Relaxed structures from a DFT study of anatase TiO2 with 2 Ga for Ti and 2 Ta for Ti in 8 formula units; lowest arrangement found, stress-free

They can include metastable forms, forms that only their symmetry keeps from distorting, and reference structures, such as a clean host or a free molecule. Many lattices were held, and may come from another functional. Learned potentials proposed many of the starting structures, and made any amorphous part.

A crystal, started in the anatase structure (GaTaTi2O8), loosely relaxed in PBEsol with the lattice free:
{"group": "C222", "cell": {"a": 5.342, "b": 9.885, "c": 5.342}, "sites": [["Ga", "2a", 0, 0, 0], ["O", "4g", 0, 0.2077, 0], ["O", "4h", 0, 0.2954, 0.5], ["O", "8l", 0.2497, 0.0477, 0.2488], ["Ta", "2c", 0, 0.5, 0.5], ["Ti", "4k", 0.25, 0.25, 0.2392]]}

A crystal, started in the anatase structure (2 Ga, 16 O, 2 Ta and 4 Ti atoms), loosely relaxed in PBEsol with the lattice free:
24
Lattice="3.7923 3.7833 -0.0045 3.7908 -3.7818 -0.0004 0.0061 0.0052 -9.8365" pbc="T T T"
Ti 0.067 -0.016 -9.781
Ti 3.756 0.025 -9.783
O 3.825 -1.885 -9.397
O 3.801 1.897 -9.44
O 3.807 -3.763 -7.839
O 3.784 -0.006 -7.841
Ti 3.835 -1.884 -7.463
Ga 3.777 1.899 -7.441
O 1.924 -1.886 -6.96
O 5.672 -1.882 -6.93
O 3.814 -1.882 -5.372
O 3.784 1.9 -5.38
Ta 1.901 -1.858 -4.986
Ti 1.906 1.872 -4.991
O 1.904 0.023 -4.505
O 5.697 0.002 -4.493
O 1.914 1.904 -2.944
O 5.685 1.896 -2.933
Ga 1.904 0.027 -2.411
Ta 5.696 -0.018 -2.401
O 3.806 -3.76 -1.992
O 3.794 0.006 -1.995
O 1.906 -0.008 -0.399
O 5.697 -0.003 -0.427

A crystal, started in the anatase structure (2 Ga, 16 O, 2 Ta and 4 Ti atoms), loosely relaxed in PBEsol with the lattice free:
24
Lattice="3.7876 3.7847 -0.0009 3.7876 -3.7847 -0.0027 0.0046 -0.0023 -9.8439" pbc="T T T"
Ti 3.793 0.007 -9.812
Ta 3.793 3.773 -9.834
O 3.81 -1.882 -9.428
O 3.797 1.876 -9.442
O 3.783 -3.775 -7.852
O 3.781 -0.014 -7.883
Ti 3.847 -1.865 -7.371
Ga 3.766 1.874 -7.343
O 5.655 -1.891 -6.966
O 1.923 -1.895 -6.928
O 3.794 -1.878 -5.376
O 3.8 1.885 -5.356
Ga 1.916 1.893 -4.976
Ta 1.896 -1.892 -4.926
O 1.908 0.015 -4.434
O 5.698 -0.013 -4.435
O 5.68 1.893 -2.883
O 5.674 -1.892 -2.836
Ti 1.927 0.045 -2.478
Ti 5.65 -0.045 -2.479
O 3.788 0.004 -2.017
O 3.788 3.78 -2.019
O 1.913 0 -0.444
O 5.667 0.003 -0.446

A crystal, started in the anatase structure (GaTaTi2O8), relaxed in PBEsol with the lattice free:
{"group": "C2/m", "cell": {"a": 7.597, "b": 7.542, "c": 9.839, "beta": 90.14}, "sites": [["Ga", "4i", 0.1205, 0, 0.8748], ["O", "4i", 0.1233, 0.5, 0.0788], ["O", "4i", 0.1261, 0, 0.6616], ["O", "4i", 0.127, 0.5, 0.6656], ["O", "4i", 0.1278, 0, 0.0789], ["O", "8j", 0.1229, 0.2479, 0.8236], ["O", "8j", 0.1247, 0.2493, 0.4201], ["Ta", "4i", 0.1281, 0.5, 0.8696], ["Ti", "8j", 0.1257, 0.2434, 0.6195]]}

A crystal, started in the anatase structure (GaTaTi2O8), relaxed in r2SCAN+rVV10 with the lattice free:
{"group": "C2/m", "cell": {"a": 7.593, "b": 7.556, "c": 9.773, "beta": 90.11}, "sites": [["Ga", "4i", 0.1209, 0, 0.8748], ["O", "4i", 0.1239, 0.5, 0.0801], ["O", "4i", 0.1263, 0, 0.6622], ["O", "4i", 0.1264, 0.5, 0.665], ["O", "4i", 0.1267, 0, 0.0803], ["O", "8j", 0.1234, 0.248, 0.8255], ["O", "8j", 0.1247, 0.2488, 0.4193], ["Ta", "4i", 0.129, 0.5, 0.8701], ["Ti", "8j", 0.1254, 0.2432, 0.6204]]}

A crystal, started in the anatase structure (GaTaTi2O8), relaxed in LDA with the lattice free:
{"group": "C2/m", "cell": {"a": 7.535, "b": 7.482, "c": 9.764, "beta": 90.15}, "sites": [["Ga", "4i", 0.1206, 0, 0.8748], ["O", "4i", 0.1241, 0.5, 0.079], ["O", "4i", 0.1264, 0, 0.6614], ["O", "4i", 0.127, 0, 0.0791], ["O", "4i", 0.1271, 0.5, 0.665], ["O", "8j", 0.1228, 0.2472, 0.8237], ["O", "8j", 0.1246, 0.2492, 0.4198], ["Ta", "4i", 0.1283, 0.5, 0.8695], ["Ti", "8j", 0.1257, 0.2435, 0.6194]]}
